Relaxed surfaces of Ba2La2MgTi3O12 (R-3m)

Miller indices refer to the conventional cell with roughly a = 5.7 Å, c = 27.4 Å. A slab's termination, or an adsorbate's site, needn't be the most stable one. Unless it was free, the lattice is the bulk crystal's, which may come from another functional.

A (11-26) slab (8 Ba, 8 La, 4 Mg, 48 O and 12 Ti atoms), relaxed in r2SCAN with the first 38 atoms held:
80
Lattice="9.7528 0 0 3.2509 10.6662 0 0 0 26.393" pbc="T T F"
O 0.836 2.644 10.142
O 7.273 7.916 10.067
O 8.175 10.536 10.124
Ba 3.251 10.565 10.142
O 5.713 2.6 10.212
La 1.625 5.272 10.166
O 6.418 5.281 10.172
O 2.396 7.839 10.19
Ti 6.502 0.874 10.748
Mg 8.127 6.207 10.748
O 4.106 4.576 11.306
La 4.876 7.143 11.329
O 9.837 7.134 11.324
O 10.542 9.815 11.284
Ba 3.251 1.85 11.354
O 8.08 1.879 11.372
O 8.982 4.499 11.429
O 5.665 9.771 11.354
Ti 11.378 8.072 11.907
Ti 9.753 2.857 11.98
O 5.713 1.157 12.533
O 2.396 6.43 12.458
O 3.298 9.05 12.515
Ba 8.127 9.079 12.533
O 0.836 1.114 12.603
O 1.541 3.794 12.563
La 6.502 3.786 12.558
O 7.273 6.353 12.581
Mg 3.251 4.721 13.139
Ti 4.876 10.054 13.139
Ba 8.127 0.363 13.745
O 8.982 3.09 13.697
O 4.96 5.648 13.715
La 9.753 5.656 13.72
O 5.665 8.328 13.675
O 10.542 8.285 13.745
O 3.204 0.393 13.763
O 4.106 3.013 13.82
O 8.438 5.966 6.432
Ti 9.938 5.897 7.361
O 9.989 1.662 7.641
O 11.118 7.33 7.589
Ba 4.914 1.342 7.796
O 5.891 4.232 7.86
O 10.735 4.322 7.931
O 7.578 9.274 7.877
La 6.657 6.476 7.983
Mg 3.191 7.558 8.412
Ti 1.572 2.356 8.466
Ba 8.109 3.142 8.808
O 3.355 3.22 8.827
O 4.922 8.517 8.792
O 2.506 0.666 8.872
O 9.036 6.157 8.938
O 7.202 0.491 8.981
O 3.965 5.927 9.023
La 9.589 8.748 9.165
Ti 6.445 9.537 9.315
Ti 4.837 4.289 9.452
Ti 6.542 6.639 14.435
Ti 4.934 1.392 14.572
La 1.789 2.18 14.722
O 7.422 5.005 14.861
O 4.176 10.438 14.905
O 2.342 4.771 14.95
O 8.872 10.264 15.015
O 6.456 2.415 15.095
O 8.022 7.71 15.061
Ba 3.269 7.787 15.079
Ti 9.805 8.573 15.421
Mg 8.188 3.372 15.475
La 4.716 4.452 15.907
O 3.8 1.656 16.01
O 10.398 6.608 15.957
O 5.488 6.694 16.028
Ba 6.464 9.588 16.091
O 11.142 9.27 16.244
O 10.013 3.6 16.298
Ti 11.191 5.033 16.527
O 2.939 4.962 17.456

A (11-26) slab with H2O added as an adsorbate (8 Ba, 2 H, 8 La, 4 Mg, 49 O and 12 Ti atoms), relaxed in r2SCAN with the first 21 atoms held:
83
Lattice="9.7528 0 0 3.2509 10.6662 0 0 0 26.393" pbc="T T F"
O 8.438 5.966 6.434
Ti 9.938 5.897 7.363
O 9.989 1.662 7.644
O 11.118 7.33 7.591
Ba 4.914 1.342 7.798
O 5.891 4.232 7.862
O 10.735 4.322 7.933
O 7.578 9.274 7.879
La 6.657 6.476 7.985
Mg 3.191 7.558 8.415
Ti 1.572 2.356 8.468
Ba 8.109 3.142 8.811
O 3.355 3.22 8.829
O 4.922 8.517 8.794
O 2.506 0.666 8.875
O 9.036 6.157 8.94
O 7.202 0.491 8.984
O 3.965 5.927 9.026
La 9.589 8.748 9.167
Ti 6.445 9.537 9.317
Ti 4.837 4.289 9.455
Ba 3.271 10.574 10.005
O 0.862 2.71 10.133
O 7.327 7.949 10.105
O 12.048 8.037 10.098
O 5.799 2.607 10.18
La 1.776 5.192 10.246
O 6.355 5.407 10.221
O 8.119 10.609 10.182
Ti 6.496 0.867 10.739
Mg 8.135 6.194 10.812
O 4.029 4.458 11.239
O 8.188 1.73 11.288
Ba 3.298 1.798 11.331
O 5.555 9.665 11.284
O 8.696 4.369 11.448
O 9.953 6.937 11.428
O 10.407 9.756 11.363
La 5.058 7.133 11.454
Ti 11.465 8.108 11.865
Ti 9.634 2.811 11.967
O 2.696 6.596 12.395
O 0.906 1.2 12.494
La 6.367 3.78 12.509
O 1.394 4.005 12.462
O 5.787 1.302 12.599
Ba 8.048 9.129 12.564
O 3.132 9.221 12.576
O 7.362 6.497 12.682
Mg 3.236 4.772 13.052
Ti 4.874 10.053 13.133
O 3.234 0.326 13.64
La 9.575 5.686 13.565
O 8.97 2.925 13.731
O 3.908 2.994 13.747
O 5.082 5.481 13.67
O 5.514 8.324 13.707
Ba 8.085 0.347 13.807
O 10.455 8.207 13.777
Ti 4.886 1.411 14.522
La 1.708 2.255 14.622
Ti 6.559 6.585 14.571
O 2.35 4.944 14.901
O 7.566 5.059 14.917
O 4.203 10.52 14.883
O 6.248 2.617 15.035
O 8.828 10.347 14.999
Ba 3.221 7.799 15.061
O 7.927 7.831 15.165
Ti 9.767 8.53 15.44
Mg 8.146 3.254 15.517
La 4.583 4.342 15.896
O 3.707 1.681 15.956
O 5.411 6.618 16.019
O 10.358 6.749 16.068
Ba 6.434 9.716 16.116
O 10.04 3.648 16.241
O 11.06 9.484 16.198
Ti 11.145 5.098 16.47
H 8.065 0.402 16.58
O 8.337 1.385 16.597
H 9.17 1.415 17.077
O 2.839 4.895 17.455

A (11-26) slab with H2O added as an adsorbate (8 Ba, 2 H, 8 La, 4 Mg, 49 O and 12 Ti atoms), relaxed in r2SCAN with the first 21 atoms held:
83
Lattice="9.7528 0 0 3.2509 10.6662 0 0 0 26.393" pbc="T T F"
O 8.438 5.966 6.434
Ti 9.938 5.897 7.363
O 9.989 1.662 7.644
O 11.118 7.33 7.591
Ba 4.914 1.342 7.798
O 5.891 4.232 7.862
O 10.735 4.322 7.933
O 7.578 9.274 7.879
La 6.657 6.476 7.985
Mg 3.191 7.558 8.415
Ti 1.572 2.356 8.468
Ba 8.109 3.142 8.811
O 3.355 3.22 8.829
O 4.922 8.517 8.794
O 2.506 0.666 8.875
O 9.036 6.157 8.94
O 7.202 0.491 8.984
O 3.965 5.927 9.026
La 9.589 8.748 9.167
Ti 6.445 9.537 9.317
Ti 4.837 4.289 9.455
Ba 3.26 10.586 10.015
O 7.223 7.9 10.101
O 5.735 2.591 10.2
O 0.928 2.653 10.155
O 2.449 7.945 10.194
O 8.139 10.559 10.21
La 1.729 5.152 10.256
O 6.364 5.327 10.304
Ti 6.518 0.889 10.768
Mg 8.144 6.208 10.803
O 8.163 1.869 11.203
O 3.905 4.487 11.213
Ba 3.305 1.799 11.341
O 9.141 4.51 11.264
O 9.832 7.226 11.27
O 5.529 9.699 11.284
La 4.939 7.171 11.36
O 10.547 9.838 11.36
Ti 11.409 8.132 11.876
Ti 9.651 2.811 11.97
O 0.763 1.146 12.524
La 6.349 3.877 12.506
O 2.256 6.433 12.54
Ba 8.031 9.129 12.538
O 5.858 1.226 12.643
O 3.185 9.063 12.644
O 1.498 3.754 12.704
O 7.542 6.339 12.76
Mg 3.268 4.763 13.118
Ti 4.871 10.052 13.15
O 5.001 5.793 13.37
La 9.707 5.738 13.462
O 3.212 0.421 13.617
O 8.709 3.115 13.567
O 10.357 8.271 13.716
O 5.632 8.404 13.734
O 4.319 3.113 13.782
Ba 8.119 0.311 13.927
Ti 6.449 6.634 14.549
Ti 5.007 1.371 14.56
La 1.794 2.235 14.646
O 4.197 10.536 14.887
O 6.993 4.881 15.006
Ba 3.147 7.71 15.043
O 8.753 10.226 15.005
O 2.595 4.768 15.137
O 6.462 2.247 15.32
O 7.845 7.695 15.266
Mg 8.11 3.379 15.409
Ti 9.697 8.486 15.411
O 10.303 6.58 15.821
O 3.757 1.715 15.928
La 4.82 4.249 16.008
O 5.267 6.644 15.968
O 9.955 3.577 16.092
Ba 6.394 9.679 16.126
O 11.039 9.24 16.193
Ti 11.074 5.026 16.473
O 2.349 5.022 17.861
H 3.575 4.462 18.446
O 4.541 4.077 18.526
H 4.512 3.332 19.129

A (11-26) slab with H2O added as an adsorbate (8 Ba, 2 H, 8 La, 4 Mg, 49 O and 12 Ti atoms), relaxed in r2SCAN with the first 21 atoms held:
83
Lattice="9.7528 0 0 3.2509 10.6662 0 0 0 26.393" pbc="T T F"
O 8.438 5.966 6.434
Ti 9.938 5.897 7.363
O 9.989 1.662 7.644
O 11.118 7.33 7.591
Ba 4.914 1.342 7.798
O 5.891 4.232 7.862
O 10.735 4.322 7.933
O 7.578 9.274 7.879
La 6.657 6.476 7.985
Mg 3.191 7.558 8.415
Ti 1.572 2.356 8.468
Ba 8.109 3.142 8.811
O 3.355 3.22 8.829
O 4.922 8.517 8.794
O 2.506 0.666 8.875
O 9.036 6.157 8.94
O 7.202 0.491 8.984
O 3.965 5.927 9.026
La 9.589 8.748 9.167
Ti 6.445 9.537 9.317
Ti 4.837 4.289 9.455
Ba 3.251 10.593 10.022
O 0.829 2.709 10.119
O 7.326 7.96 10.087
O 12.115 8.003 10.143
O 5.794 2.609 10.187
La 1.765 5.187 10.242
O 6.362 5.431 10.158
O 8.107 10.609 10.174
Ti 6.483 0.868 10.753
Mg 8.114 6.191 10.806
O 8.159 1.744 11.345
Ba 3.275 1.804 11.336
O 4.107 4.517 11.285
La 4.979 7.174 11.31
O 5.529 9.643 11.297
O 10.407 9.735 11.34
O 9.938 6.929 11.404
O 8.651 4.386 11.559
Ti 11.447 8.117 11.891
Ti 9.619 2.794 12.02
O 1.434 3.981 12.384
O 0.906 1.187 12.48
O 2.65 6.582 12.46
Ba 8.033 9.158 12.537
O 5.744 1.223 12.561
La 6.341 3.751 12.563
O 7.148 6.615 12.565
O 3.092 9.234 12.616
Mg 3.257 4.76 13.103
Ti 4.821 10.047 13.156
La 9.721 5.658 13.532
O 3.218 0.315 13.67
O 3.948 2.967 13.726
O 10.414 8.164 13.74
O 9.094 2.908 13.819
O 5.442 8.325 13.765
O 5.001 5.495 13.93
Ba 8.075 0.361 13.973
Ti 6.569 6.613 14.349
Ti 4.892 1.382 14.477
O 7.616 5.095 14.583
La 1.684 2.253 14.657
O 6.35 2.516 14.865
O 2.18 4.83 14.858
O 4.171 10.557 14.886
O 8.83 10.299 14.997
Ba 3.199 7.674 15.079
O 7.84 7.792 15.143
Ti 9.74 8.48 15.417
Mg 8.041 3.526 15.669
O 3.79 1.723 15.973
O 10.244 6.639 16.016
La 4.658 4.162 16.077
O 11.102 9.26 16.144
Ba 6.415 9.731 16.094
O 5.507 6.7 16.239
O 9.988 3.586 16.353
Ti 11.084 5.04 16.479
H 6.162 6.588 16.937
O 6.783 3.934 17.189
O 2.842 4.926 17.413
H 7.076 4.047 18.093

A (11-26) slab (8 Ba, 8 La, 4 Mg, 48 O and 12 Ti atoms), relaxed in r2SCAN with the first 21 atoms held:
80
Lattice="9.7528 0 0 3.2509 10.6662 0 0 0 26.393" pbc="T T F"
O 8.438 5.966 6.434
Ti 9.938 5.897 7.363
O 9.989 1.662 7.644
O 11.118 7.33 7.591
Ba 4.914 1.342 7.798
O 5.891 4.232 7.862
O 10.735 4.322 7.933
O 7.578 9.274 7.879
La 6.657 6.476 7.985
Mg 3.191 7.558 8.415
Ti 1.572 2.356 8.468
Ba 8.109 3.142 8.811
O 3.355 3.22 8.829
O 4.922 8.517 8.794
O 2.506 0.666 8.875
O 9.036 6.157 8.94
O 7.202 0.491 8.984
O 3.965 5.927 9.026
La 9.589 8.748 9.167
Ti 6.445 9.537 9.317
Ti 4.837 4.289 9.455
Ba 3.27 10.575 10.006
O 0.858 2.717 10.128
O 7.32 7.952 10.091
O 12.062 8.038 10.106
O 5.801 2.611 10.189
La 1.78 5.19 10.236
O 6.354 5.401 10.222
O 8.121 10.614 10.194
Ti 6.507 0.867 10.754
Mg 8.126 6.203 10.804
O 4.027 4.457 11.238
O 8.197 1.734 11.28
Ba 3.307 1.8 11.342
O 5.551 9.658 11.299
O 9.943 6.952 11.391
La 5.056 7.138 11.45
O 10.41 9.762 11.367
O 8.691 4.379 11.487
Ti 11.46 8.117 11.867
Ti 9.638 2.796 11.971
O 1.412 3.98 12.45
O 2.654 6.583 12.411
O 0.917 1.193 12.472
La 6.352 3.806 12.492
O 5.822 1.312 12.627
O 7.31 6.566 12.637
O 3.118 9.222 12.596
Ba 8.042 9.154 12.566
Mg 3.237 4.764 13.052
Ti 4.862 10.061 13.137
La 9.608 5.718 13.509
O 5.049 5.512 13.647
O 3.232 0.342 13.658
O 9.005 2.878 13.749
O 10.413 8.175 13.744
O 5.491 8.342 13.739
O 4.006 3.013 13.775
Ba 8.085 0.325 13.908
Ti 6.535 6.63 14.536
Ti 4.932 1.412 14.569
La 1.713 2.237 14.625
O 7.566 5.087 14.776
O 2.311 4.864 14.893
O 4.181 10.564 14.875
O 8.84 10.334 15.013
Ba 3.204 7.751 15.056
O 6.347 2.55 15.181
O 7.863 7.836 15.184
Mg 8.166 3.404 15.442
Ti 9.753 8.489 15.432
La 4.571 4.345 15.908
O 3.731 1.689 15.97
O 5.406 6.576 16.015
O 10.276 6.649 15.999
Ba 6.408 9.728 16.132
O 11.101 9.295 16.157
O 9.986 3.585 16.266
Ti 11.1 5.048 16.456
O 2.81 4.914 17.434
